Relaxed structures: Ibam SiS2(110) on I-42d AgAlTe2(101)

4 cells of SiS2(110) on 3 of AgAlTe2(101), with [1-1-1] along [010]; the film is strained by +4.8% and +1.3% in the plane and −1.0% along its normal. The learned potential PET-MAD placed the film on the substrate, for up to three pairs of terminations. DFT then relaxed up to 6 Å on each side of the interface, with the rest of the substrate held and the rest of the film rigid, and the same atoms of each slab alone.

The interface (24 Ag, 24 Al, 64 S, 32 Si and 48 Te atoms), relaxed in r2SCAN+rVV10:
192
Lattice="6.3378 0 0 -3.1689 20.3958 0 0 0 53.76" pbc="T T F"
Te 1.656 1.178 6.693
Te 4.825 7.977 6.693
Te 1.656 14.775 6.693
Te 1.634 5.383 7.651
Te -1.535 12.182 7.651
Te 1.634 18.98 7.651
Al 2.753 3.091 7.945
Al -0.416 9.889 7.945
Al 2.753 16.688 7.945
Al 0.004 0.51 8.569
Al 3.173 7.308 8.569
Al 0.004 14.107 8.569
Te 4.884 2.64 9.299
Te 1.715 9.439 9.299
Te -1.454 16.238 9.299
Ag 0.147 4.862 9.947
Ag 3.316 11.66 9.947
Ag 0.147 18.459 9.947
Te 4.602 6.777 10.719
Te 1.433 13.576 10.719
Te -1.735 20.374 10.719
Ag 3.149 2.061 11.398
Ag -0.02 8.859 11.398
Ag 3.149 15.658 11.398
Te 1.584 4.203 12.241
Te -1.584 11.002 12.241
Te 1.584 17.8 12.241
Al 3.169 6.212 12.828
Al 0 13.011 12.828
Al 3.169 19.809 12.828
Te 4.882 1.482 13.529
Te 1.713 8.281 13.529
Te -1.456 15.079 13.529
Al 0 3.551 14.23
Al 3.169 10.35 14.23
Al 0 17.148 14.23
Te 4.753 5.56 14.817
Te 1.584 12.359 14.817
Te -1.584 19.157 14.817
Ag 3.169 0.89 15.632
Ag 0 7.689 15.632
Ag 3.169 14.488 15.632
Te 1.456 2.959 16.333
Te 4.625 9.758 16.333
Te 1.456 16.556 16.333
Ag 3.169 5.028 17.034
Ag 0 11.827 17.034
Ag 3.169 18.625 17.034
Te 4.753 0.358 17.848
Te 1.584 7.157 17.848
Te -1.584 13.956 17.848
Al 0 2.368 18.435
Al 3.169 9.166 18.435
Al 0 15.965 18.435
Te 4.882 4.436 19.136
Te 1.713 11.235 19.136
Te -1.456 18.034 19.136
Al 0 6.505 19.837
Al 3.169 13.304 19.837
Al 0 20.102 19.837
Te 1.584 1.716 20.424
Te 4.753 8.514 20.424
Te 1.584 15.313 20.424
Ag 3.169 3.845 21.239
Ag 0 10.643 21.239
Ag 3.169 17.442 21.239
Te 1.456 5.913 21.94
Te -1.713 12.712 21.94
Te 1.456 19.511 21.94
Ag 0 1.184 22.641
Ag 3.169 7.982 22.641
Ag 0 14.781 22.641
Te 1.626 10.134 23.438
Te -1.559 16.913 23.444
Te 4.732 3.293 23.48
Al 0.007 5.276 24.043
Al -0.007 18.931 24.04
Al 3.2 12.124 24.067
Te 1.679 0.594 24.745
Te 4.959 7.422 24.676
Te 1.756 14.232 24.739
Al 3.197 2.616 25.514
Al 0.122 9.466 25.48
Al 3.253 16.284 25.486
Te 1.737 18.409 25.941
Te 1.641 4.71 26.034
Te -1.414 11.596 25.992
Ag 2.877 7.286 26.373
Ag -0.341 14.235 26.484
Ag 6.092 0.486 26.703
Ag -0.148 3.317 27.433
Ag 3.241 10.121 27.435
Ag -0.068 17.169 27.39
Te 4.008 1.854 27.832
Te 1.05 8.699 27.751
Te -2.187 15.705 27.827
S -2.416 20.015 29.481
S 1.248 14.873 29.634
S 3.011 4.923 29.751
S -1.501 10.035 29.808
S 0.796 18.347 30.399
S 0.06 3.072 30.514
S -1.857 13.413 30.876
Si 0.83 1.129 31.014
Si 2.773 18.967 30.97
S 2.078 8.187 31.108
Si 1.514 16.435 31.073
Si 2.002 3.698 31.183
Si 0.184 13.954 31.241
Si -1.117 11.47 31.348
Si 3.033 6.296 31.387
Si 4.053 8.903 31.443
S 2.786 1.751 31.621
S 3.509 17.046 31.564
S 0.931 11.995 31.686
S 5.009 7.019 31.79
S 6.046 0.069 32.497
S 0.472 15.501 32.698
S 2.048 5.063 32.834
S 4.321 10.388 32.964
S 5.287 3.891 34.411
S 1.308 9.001 34.412
S 3.689 14.098 34.409
S -0.274 19.197 34.406
S 2.286 2.189 35.529
S 4.663 7.288 35.529
S 0.702 12.387 35.529
S 3.078 17.486 35.529
Si 3.103 0.258 35.964
Si 4.289 2.804 35.962
Si 5.479 5.357 35.964
Si 0.328 7.903 35.962
Si 1.518 10.456 35.964
Si 2.705 13.002 35.962
Si 3.895 15.555 35.964
Si -1.256 18.101 35.962
S 5.106 0.874 36.4
S 1.145 5.973 36.4
S 3.521 11.072 36.4
S -0.44 16.171 36.4
S 4.512 4.253 37.522
S 0.551 9.352 37.522
S 2.928 14.451 37.522
S -1.033 19.55 37.522
S 1.559 2.601 39.164
S 3.936 7.7 39.164
S -0.025 12.799 39.164
S 2.352 17.898 39.164
S 4.93 0.88 40.29
S 0.969 5.979 40.29
S 3.346 11.078 40.29
S -0.615 16.177 40.29
Si 0.596 1.495 40.723
Si 1.786 4.048 40.725
Si 2.972 6.594 40.723
Si 4.162 9.147 40.725
Si -0.989 11.693 40.723
Si 0.201 14.246 40.725
Si 1.388 16.792 40.723
Si 2.578 19.345 40.725
S 3.789 4.664 41.161
S -0.172 9.763 41.161
S 2.204 14.861 41.161
S -1.757 19.96 41.161
S 0.818 2.944 42.283
S 3.195 8.043 42.283
S -0.766 13.142 42.283
S 1.611 18.241 42.283
S 3.994 1.347 43.939
S 0.033 6.447 43.939
S 2.409 11.545 43.939
S -1.552 16.644 43.939
S 3.399 4.725 45.123
S -0.562 9.824 45.123
S 1.815 14.923 45.123
S -2.147 20.022 45.123
Si 3.04 0.238 45.501
Si 4.229 2.788 45.506
Si 5.417 5.337 45.501
Si 0.268 7.886 45.506
Si 1.455 10.435 45.501
Si 2.644 12.985 45.506
Si 3.832 15.534 45.501
Si -1.317 18.084 45.506
S -0.102 3.403 45.918
S 2.275 8.502 45.918
S -1.687 13.601 45.918
S 0.69 18.7 45.918
S 3.283 1.674 47.067
S -0.679 6.773 47.067
S 1.698 11.872 47.067
S -2.263 16.971 47.067

The strained slab of Ibam SiS2(110) alone (64 S and 32 Si atoms), relaxed in r2SCAN+rVV10:
96
Lattice="6.3378 0 0 -3.1689 20.3958 0 0 0 30.72" pbc="T T F"
S 0.462 0.091 6.652
S 2.84 5.19 6.653
S -1.121 10.289 6.652
S 1.254 15.388 6.652
S -0.112 3.464 7.792
S 2.265 8.563 7.792
S -1.697 13.661 7.791
S 0.68 18.761 7.791
Si 0.701 1.53 8.214
Si 1.894 4.08 8.215
Si 3.078 6.628 8.216
Si 4.271 9.178 8.214
Si -0.883 11.727 8.215
Si 0.309 14.278 8.214
Si 1.493 16.826 8.214
Si 2.685 19.377 8.214
S 2.717 2.141 8.607
S 5.094 7.239 8.607
S 1.133 12.338 8.606
S 3.509 17.438 8.606
S 6.079 0.426 9.78
S 2.119 5.524 9.781
S 4.495 10.623 9.78
S 0.533 15.723 9.779
S 5.279 3.915 11.418
S 1.319 9.014 11.417
S 3.695 14.113 11.418
S -0.266 19.212 11.417
S 2.291 2.204 12.538
S 4.668 7.303 12.538
S 0.706 12.402 12.538
S 3.083 17.501 12.538
Si 3.107 0.273 12.974
Si 4.294 2.819 12.972
Si 5.484 5.372 12.974
Si 0.333 7.918 12.972
Si 1.523 10.471 12.974
Si 2.71 13.017 12.972
Si 3.9 15.57 12.974
Si -1.251 18.116 12.972
S 5.111 0.889 13.41
S 1.149 5.988 13.41
S 3.526 11.087 13.41
S -0.435 16.186 13.41
S 4.517 4.269 14.531
S 0.556 9.367 14.531
S 2.932 14.466 14.531
S -1.029 19.565 14.531
S 1.564 2.616 16.174
S 3.941 7.715 16.174
S -0.02 12.814 16.174
S 2.356 17.913 16.174
S 4.935 0.895 17.299
S 0.974 5.994 17.299
S 3.351 11.093 17.299
S -0.611 16.192 17.299
Si 0.6 1.51 17.733
Si 1.79 4.063 17.735
Si 2.977 6.609 17.733
Si 4.167 9.162 17.735
Si -0.984 11.708 17.733
Si 0.206 14.261 17.735
Si 1.393 16.807 17.733
Si 2.583 19.36 17.735
S 3.794 4.679 18.171
S -0.168 9.778 18.171
S 2.209 14.877 18.171
S -1.752 19.976 18.171
S 0.823 2.959 19.292
S 3.2 8.058 19.292
S -0.761 13.157 19.292
S 1.615 18.256 19.292
S 3.998 1.363 20.948
S 0.037 6.462 20.948
S 2.414 11.56 20.948
S -1.547 16.66 20.948
S 3.404 4.74 22.132
S -0.557 9.839 22.132
S 1.819 14.938 22.132
S -2.142 20.037 22.132
Si 3.045 0.253 22.51
Si 4.234 2.803 22.515
Si 5.421 5.352 22.51
Si 0.273 7.901 22.515
Si 1.46 10.45 22.51
Si 2.649 13 22.515
Si 3.837 15.55 22.51
Si -1.312 18.099 22.515
S -0.097 3.418 22.928
S 2.279 8.517 22.928
S -1.682 13.616 22.928
S 0.695 18.715 22.928
S 3.287 1.689 24.077
S -0.674 6.788 24.077
S 1.703 11.887 24.077
S -2.258 16.986 24.077

The interface (24 Ag, 24 Al, 64 S, 32 Si and 48 Te atoms), relaxed in r2SCAN+rVV10:
192
Lattice="6.3378 0 0 -3.1689 20.3958 0 0 0 53.76" pbc="T T F"
Te 4.115 3.923 6.56
Te 0.946 10.721 6.56
Te -2.223 17.52 6.56
Ag -0.236 2.425 7.377
Ag 2.932 9.223 7.377
Ag -0.236 16.022 7.377
Ag -0.379 5.281 8.03
Ag 2.79 12.079 8.03
Ag -0.379 18.878 8.03
Te 1.749 1.103 8.49
Te 4.918 7.901 8.49
Te 1.749 14.7 8.49
Al 3.259 3.264 8.907
Al 0.09 10.063 8.907
Al 3.259 16.861 8.907
Te 1.759 5.293 9.729
Te -1.41 12.092 9.729
Te 1.759 18.891 9.729
Al 0.016 0.611 10.408
Al 3.185 7.41 10.408
Al 0.016 14.209 10.408
Te 4.763 2.606 10.98
Te 1.594 9.405 10.98
Te -1.575 16.204 10.98
Ag 0 4.735 11.811
Ag 3.169 11.533 11.811
Ag 0 18.332 11.811
Te 1.456 0.005 12.512
Te 4.625 6.804 12.512
Te 1.456 13.602 12.512
Ag 3.169 2.074 13.213
Ag 0 8.873 13.213
Ag 3.169 15.671 13.213
Te 1.584 4.203 14.028
Te -1.584 11.002 14.028
Te 1.584 17.8 14.028
Al 3.169 6.212 14.615
Al 0 13.011 14.615
Al 3.169 19.809 14.615
Te 4.882 1.482 15.316
Te 1.713 8.281 15.316
Te -1.456 15.079 15.316
Al 0 3.551 16.017
Al 3.169 10.35 16.017
Al 0 17.148 16.017
Te 4.753 5.56 16.604
Te 1.584 12.359 16.604
Te -1.584 19.157 16.604
Ag 3.169 0.89 17.418
Ag 0 7.689 17.418
Ag 3.169 14.488 17.418
Te 1.456 2.959 18.119
Te 4.625 9.758 18.119
Te 1.456 16.556 18.119
Ag 3.169 5.028 18.82
Ag 0 11.827 18.82
Ag 3.169 18.625 18.82
Te 4.753 0.358 19.635
Te 1.584 7.157 19.635
Te -1.584 13.956 19.635
Al 0 2.368 20.222
Al 3.169 9.166 20.222
Al 0 15.965 20.222
Te 4.882 4.436 20.923
Te 1.713 11.235 20.923
Te -1.456 18.034 20.923
Al 0 6.505 21.624
Al 3.169 13.304 21.624
Al 0 20.102 21.624
Te 1.584 1.716 22.211
Te 4.753 8.514 22.211
Te 1.584 15.313 22.211
Ag 3.208 3.821 23.071
Ag 0.015 10.63 23.087
Ag 3.16 17.455 23.082
Te 1.413 5.859 23.732
Te -1.711 12.733 23.712
Te 1.474 19.581 23.723
Ag 3.283 7.769 24.438
Ag 0.142 14.655 24.49
Ag 0.169 1.141 24.557
Te 1.77 10.034 25.144
Te -1.397 16.907 25.149
Te 4.77 3.231 25.289
Al 3.182 12.206 25.838
Al -0.03 5.309 25.863
Al 0.031 19.06 25.856
Al -0.421 9.565 26.375
Al 2.787 16.485 26.446
Te 4.779 7.282 26.699
Te 1.678 14.179 26.742
Te 1.652 0.528 26.833
Al 2.937 2.771 27.079
Te -1.452 11.486 27.649
Te 1.716 18.403 27.702
Te 1.495 4.72 27.87
S 4.222 2.392 29.427
S -1.46 17.625 29.695
S 0.467 7.614 29.881
S 2.443 12.626 29.992
S 3.732 5.855 30.582
S 1.141 0.713 30.677
Si 3.155 1.308 31.007
Si 4.454 3.907 31.01
S 1.891 16.028 30.966
Si -1.217 19.168 31.146
Si -0.634 6.403 31.247
S -0.413 10.87 31.186
Si -2.43 16.643 31.328
Si 0.484 8.964 31.534
Si 2.694 14.113 31.489
S 0.816 19.793 31.452
S 0.102 4.414 31.596
Si 1.569 11.546 31.601
S -1.617 14.728 31.827
S 2.456 9.638 32.013
S 3.431 2.788 32.518
S -2.161 18.188 32.796
S -0.562 7.719 32.935
S 1.769 13.053 33.111
S 0.108 1.011 34.529
S 2.514 6.093 34.538
S -1.459 11.198 34.54
S 0.904 16.307 34.532
S -0.488 4.39 35.655
S 1.888 9.489 35.655
S -2.073 14.588 35.655
S 0.304 19.687 35.655
Si 0.328 2.459 36.091
Si 1.515 5.005 36.089
Si 2.705 7.558 36.091
Si 3.891 10.104 36.089
Si -1.256 12.657 36.091
Si -0.07 15.203 36.089
Si 1.12 17.756 36.091
Si 2.307 20.302 36.089
S 2.331 3.075 36.527
S 4.708 8.174 36.527
S 0.747 13.273 36.527
S 3.124 18.372 36.527
S 5.699 1.355 37.648
S 1.738 6.454 37.648
S 4.114 11.553 37.648
S 0.153 16.652 37.648
S 5.123 4.802 39.291
S 1.162 9.901 39.291
S 3.538 15 39.291
S -0.423 20.099 39.291
S 2.156 3.081 40.416
S 4.532 8.18 40.416
S 0.571 13.279 40.416
S 2.948 18.378 40.416
Si 4.159 3.696 40.85
Si 0.198 8.795 40.85
Si 2.575 13.894 40.85
Si -1.387 18.993 40.85
Si 2.972 1.15 40.852
Si 5.349 6.249 40.852
Si 1.388 11.348 40.852
Si 3.764 16.447 40.852
S 4.975 1.766 41.288
S 1.014 6.865 41.288
S 3.391 11.964 41.288
S -0.57 17.063 41.288
S 2.005 0.046 42.409
S 4.382 5.145 42.409
S 0.421 10.244 42.409
S 2.797 15.343 42.409
S 1.219 3.549 44.065
S 3.596 8.648 44.065
S -0.365 13.746 44.065
S 2.011 18.845 44.065
S 4.586 1.827 45.249
S 0.625 6.926 45.249
S 3.001 12.025 45.249
S -0.96 17.124 45.249
Si 0.265 2.439 45.627
Si 1.454 4.989 45.632
Si 2.642 7.538 45.627
Si 3.831 10.088 45.632
Si -1.319 12.636 45.627
Si -0.13 15.186 45.632
Si 1.058 17.735 45.627
Si 2.247 20.285 45.632
S 1.085 0.505 46.045
S 3.461 5.604 46.045
S -0.5 10.703 46.045
S 1.877 15.802 46.045
S 0.508 3.875 47.194
S 2.885 8.974 47.194
S -1.076 14.073 47.194
S 1.3 19.172 47.194
